Relaxed structures: I41/amd Sn(100) on I4/m Ti5Te4(110)

6 cells of Sn(100) on 4 of Ti5Te4(110), with [001] along [1-13]; the film is strained by +1.0% and −4.7% in the plane and +1.5% along its normal. The learned potential PET-MAD placed the film on the substrate, for up to three pairs of terminations. DFT then relaxed up to 6 Å on each side of the interface, with the rest of the substrate held and the rest of the film rigid, and the same atoms of each slab alone.

The interface (Sn48Te32Ti40), relaxed in r2SCAN+rVV10:
120
Lattice="5.6065 7.1785 0 -9.3441 7.1785 0 0 0 38.4" pbc="T T F"
Te -5.607 5.594 7.459
Te -1.87 5.594 7.459
Te 1.868 5.594 7.459
Te -3.739 12.773 7.459
Ti -7.478 7.562 7.983
Ti -3.74 7.562 7.983
Ti -0.002 7.562 7.983
Ti 3.735 7.562 7.983
Te -0.001 2.398 8.241
Te -5.607 9.577 8.241
Te -1.87 9.577 8.241
Te 1.868 9.577 8.241
Ti -3.737 4.888 9.432
Ti 0.001 4.888 9.432
Ti 3.739 4.888 9.432
Ti -1.868 12.067 9.432
Ti -5.607 7.144 9.946
Ti -1.87 7.144 9.946
Ti 1.868 7.144 9.946
Ti -3.738 14.322 9.946
Ti -1.868 2.22 10.316
Ti -7.475 9.398 10.316
Ti -3.737 9.398 10.316
Ti 0.001 9.398 10.316
Te -5.607 4.724 11.492
Te -1.869 4.724 11.492
Te 1.868 4.724 11.492
Te -3.738 11.903 11.492
Ti -7.475 6.724 12.107
Ti -3.738 6.724 12.107
Ti 0 6.724 12.107
Ti 3.738 6.724 12.107
Te 0 1.59 12.308
Te -5.606 8.768 12.308
Te -1.869 8.768 12.308
Te 1.869 8.768 12.308
Te -3.738 5.589 14.64
Te 0 5.589 14.64
Te 3.738 5.589 14.64
Te -1.869 12.767 14.64
Ti 0 0.455 14.841
Ti -5.606 7.633 14.841
Ti -1.869 7.633 14.841
Ti 1.869 7.633 14.841
Te -1.861 2.433 15.445
Te 1.867 2.42 15.455
Te -3.752 9.599 15.458
Te -0.011 9.62 15.456
Ti -5.574 5.009 16.641
Ti -1.86 4.979 16.641
Ti 1.861 4.97 16.597
Ti -3.709 12.152 16.6
Ti -7.511 7.15 17.058
Ti -3.699 7.162 17.061
Ti 0.014 7.172 17.059
Ti 3.742 7.157 17.062
Ti 1.873 9.491 17.443
Ti -0.003 2.238 17.468
Ti -5.638 9.308 17.487
Ti -1.906 9.407 17.471
Te -5.601 11.872 18.594
Te -3.701 4.819 18.712
Te 0.026 4.771 18.669
Te -1.869 11.947 18.664
Te 0.005 8.812 19.349
Te -1.874 1.603 19.37
Ti 1.882 6.716 19.385
Te -7.518 8.631 19.442
Te -3.755 8.673 19.43
Ti -3.878 13.803 19.628
Ti -1.748 6.649 19.75
Ti -5.614 6.546 19.872
Sn 3.319 5.696 21.812
Sn -5.316 4.342 21.905
Sn -1.38 4.441 21.951
Sn 0.455 6.896 22.002
Sn -2.266 13.062 21.978
Sn -3.43 6.697 22.173
Sn -0.487 0.992 22.329
Sn -4.12 10.583 22.311
Sn 1.442 3.361 22.392
Sn -5.984 8.22 22.393
Sn -1.514 9.148 22.469
Sn 2.298 9.339 22.451
Sn -4.658 5.106 24.833
Sn 3.758 6.364 24.816
Sn 0.017 6.303 24.948
Sn -2.819 12.317 24.917
Sn -1.857 3.954 24.97
Sn -2.777 7.516 25.106
Sn 0.047 1.577 25.201
Sn 1.929 3.992 25.215
Sn -6.546 7.452 25.18
Sn -4.677 9.908 25.203
Sn 1.844 8.685 25.27
Sn -0.91 9.972 25.262
Sn -0.497 0.889 28.113
Sn 1.372 3.282 28.113
Sn -5.169 4.478 28.113
Sn -1.369 4.555 28.116
Sn 3.241 5.675 28.113
Sn -3.3 6.871 28.113
Sn 0.5 6.948 28.116
Sn -6.041 8.145 28.116
Sn -1.431 9.264 28.113
Sn 2.369 9.341 28.116
Sn -4.172 10.537 28.116
Sn -2.304 12.93 28.116
Sn 0.007 1.544 31.016
Sn -1.896 3.906 31.02
Sn 1.876 3.937 31.016
Sn -4.665 5.134 31.016
Sn -0.027 6.299 31.02
Sn 3.745 6.33 31.016
Sn -6.568 7.496 31.02
Sn -2.796 7.527 31.016
Sn 1.842 8.692 31.02
Sn -4.699 9.889 31.02
Sn -0.928 9.919 31.016
Sn -2.83 12.281 31.02

The strained slab of I41/amd Sn(100) alone (Sn48), relaxed in r2SCAN+rVV10:
48
Lattice="5.6065 7.1785 0 -9.3441 7.1785 0 0 0 22.4" pbc="T T F"
Sn -0.719 0.627 6.912
Sn -3.055 2.424 6.912
Sn 1.152 3.02 6.912
Sn -5.392 4.215 6.915
Sn -1.186 4.816 6.913
Sn 3.022 5.411 6.912
Sn -7.727 6.016 6.913
Sn -3.521 6.607 6.915
Sn 0.684 7.207 6.913
Sn -5.855 8.406 6.913
Sn -1.652 8.999 6.916
Sn -3.986 10.799 6.912
Sn 0.11 1.689 9.652
Sn -1.988 3.788 9.659
Sn 1.979 4.083 9.652
Sn -4.563 5.276 9.655
Sn -0.12 6.182 9.658
Sn 3.85 6.474 9.653
Sn -6.66 7.378 9.66
Sn -2.695 7.67 9.655
Sn 1.751 8.573 9.659
Sn -4.792 9.772 9.659
Sn -0.824 10.061 9.656
Sn -2.921 12.164 9.659
Sn -0.507 0.9 12.66
Sn 1.362 3.293 12.66
Sn -5.179 4.49 12.66
Sn -1.379 4.567 12.663
Sn 3.231 5.686 12.66
Sn -3.31 6.883 12.66
Sn 0.49 6.96 12.663
Sn -6.051 8.156 12.663
Sn -1.441 9.275 12.66
Sn 2.359 9.353 12.663
Sn -4.182 10.549 12.663
Sn -2.313 12.942 12.663
Sn -0.003 1.556 15.563
Sn -1.906 3.918 15.567
Sn 1.866 3.949 15.563
Sn -4.675 5.146 15.563
Sn -0.037 6.311 15.567
Sn 3.735 6.342 15.563
Sn -6.578 7.507 15.567
Sn -2.806 7.538 15.563
Sn 1.832 8.704 15.567
Sn -4.709 9.9 15.567
Sn -0.937 9.931 15.563
Sn -2.84 12.293 15.567
